Relaxed surfaces of Ti2Si3Al (Amm2)

Miller indices refer to the conventional cell with roughly a = 3.6 Å, b = 3.6 Å, c = 13.6 Å. A slab's termination, or an adsorbate's site, needn't be the most stable one. Unless it was free, the lattice is the bulk crystal's, which may come from another functional.

A (113) slab with H added as an adsorbate (Al8HSi24Ti16), relaxed in r2SCAN with the first 24 atoms held:
49
Lattice="-3.8341 7.7325 0 -6.3512 -7.7325 0 0 0 21.6342" pbc="T T F"
Si -7.591 -1.662 6.043
Si -2.498 -1.662 6.043
Si -3.775 -3.739 6.206
Al -6.498 0.99 6.19
Al -1.405 0.99 6.19
Si -9.06 1.108 6.247
Si -3.967 1.108 6.247
Si -2.517 3.994 6.206
Ti -6.365 -4.127 6.312
Ti -5.106 3.606 6.312
Ti -5.08 -1.411 6.415
Ti -3.822 6.321 6.415
Si -5.063 -3.059 8.314
Si -3.805 4.673 8.314
Si -6.341 -0.243 8.449
Si -1.249 -0.243 8.449
Ti -7.619 2.204 8.375
Ti -2.527 2.204 8.375
Al -8.888 -0.204 8.472
Al -3.795 -0.204 8.472
Si -6.332 -5.122 8.606
Ti -7.61 -2.636 8.554
Ti -2.517 -2.636 8.554
Si -5.073 2.61 8.606
Ti -6.289 -6.764 10.605
Si -7.573 -4.248 10.562
Ti -5.035 0.971 10.627
Si -6.314 3.491 10.58
Si -8.809 -1.503 10.696
Al -6.26 -1.503 10.722
Si -3.727 -1.522 10.704
Al -5.005 6.252 10.688
Ti -5.017 -3.918 10.787
Si -7.591 1.379 10.78
Si -2.501 1.372 10.778
Ti -3.757 3.825 10.805
Ti -7.564 -0.259 12.698
Ti -2.49 -0.276 12.7
Si -5.014 -5.747 12.833
Ti -7.506 -5.269 12.856
Si -3.741 2.02 12.862
Ti -6.297 2.547 12.935
Si -5.108 5.026 12.893
Si -6.378 -2.791 12.953
Al -2.558 5.05 12.98
Al -3.849 -2.703 13.073
Si -10.14 -0.072 13.098
Si -5.043 -0.033 13.135
H -3.522 -4.127 14.062

A (113) slab with H added as an adsorbate (Al8HSi24Ti16), relaxed in r2SCAN with the first 24 atoms held:
49
Lattice="-3.8341 7.7325 0 -6.3512 -7.7325 0 0 0 21.6342" pbc="T T F"
Si -5.075 -0.038 6.036
Si -3.817 7.695 6.036
Si -6.461 -2.79 6.225
Al -3.911 -2.657 6.17
Si -5.203 4.942 6.225
Al -2.653 5.075 6.17
Si -5.03 -5.695 6.271
Ti -7.549 -5.253 6.281
Si -3.771 2.037 6.271
Ti -6.29 2.479 6.281
Ti -7.614 -0.275 6.417
Ti -2.521 -0.275 6.417
Si -7.61 1.353 8.314
Si -2.517 1.353 8.314
Ti -5.054 -3.894 8.366
Al -6.332 -1.462 8.449
Al -1.239 -1.462 8.449
Ti -3.795 3.839 8.366
Ti -6.322 -6.786 8.545
Si -8.878 -1.501 8.471
Si -3.785 -1.501 8.471
Ti -5.063 0.946 8.545
Si -7.6 -4.317 8.606
Si -6.341 3.416 8.606
Si -6.359 -5.202 10.558
Ti -7.66 -2.656 10.622
Ti -2.554 -2.647 10.596
Si -5.106 2.521 10.583
Al -8.939 -0.184 10.71
Si -6.404 -0.202 10.735
Al -3.845 -0.21 10.664
Si -1.294 -0.228 10.705
Si -5.083 -3.049 10.763
Ti -7.655 2.238 10.789
Ti -2.57 2.213 10.776
Si -3.839 4.644 10.811
Ti -5.123 -1.408 12.696
Ti -3.862 6.301 12.71
Ti -6.39 -4.121 12.818
Si -3.829 -3.674 12.824
Si -3.923 0.972 12.882
Al -1.366 1.017 12.938
Ti -5.172 3.507 12.91
Si -2.547 4.012 12.911
Si -9.034 1.05 12.968
Si -7.637 -1.631 13.109
Si -2.54 -1.621 13.096
Al -6.476 1.086 13.089
H -6.171 2.459 14.14

A (113) slab with H added as an adsorbate (Al8HSi24Ti16), relaxed in r2SCAN with the first 24 atoms held:
49
Lattice="-3.8341 7.7325 0 -6.3512 -7.7325 0 0 0 21.6342" pbc="T T F"
Si -5.075 -0.038 6.036
Si -3.817 7.695 6.036
Si -6.461 -2.79 6.225
Al -3.911 -2.657 6.17
Si -5.203 4.942 6.225
Al -2.653 5.075 6.17
Si -5.03 -5.695 6.271
Ti -7.549 -5.253 6.281
Si -3.771 2.037 6.271
Ti -6.29 2.479 6.281
Ti -7.614 -0.275 6.417
Ti -2.521 -0.275 6.417
Si -7.61 1.353 8.314
Si -2.517 1.353 8.314
Ti -5.054 -3.894 8.366
Al -6.332 -1.462 8.449
Al -1.239 -1.462 8.449
Ti -3.795 3.839 8.366
Ti -6.322 -6.786 8.545
Si -8.878 -1.501 8.471
Si -3.785 -1.501 8.471
Ti -5.063 0.946 8.545
Si -7.6 -4.317 8.606
Si -6.341 3.416 8.606
Si -6.367 -5.175 10.522
Ti -7.673 -2.654 10.598
Ti -2.576 -2.669 10.621
Si -5.108 2.519 10.553
Si -6.407 -0.233 10.718
Al -3.858 -0.191 10.742
Si -1.299 -0.224 10.746
Si -5.091 -3.067 10.784
Al -8.938 -0.194 10.764
Ti -7.677 2.227 10.765
Ti -2.564 2.221 10.768
Si -3.839 4.651 10.792
Ti -5.144 -1.441 12.734
Ti -3.879 6.283 12.742
Ti -6.43 -4.118 12.764
Ti -5.169 3.588 12.816
Si -3.852 -3.809 12.932
Si -2.581 3.955 12.908
Al -6.516 1.028 12.969
Al -1.473 0.974 13.026
Si -3.993 1.125 12.988
Si -9.117 1.259 12.97
Si -7.656 -1.698 13.092
Si -2.567 -1.715 13.123
H -8.022 1.106 14.12
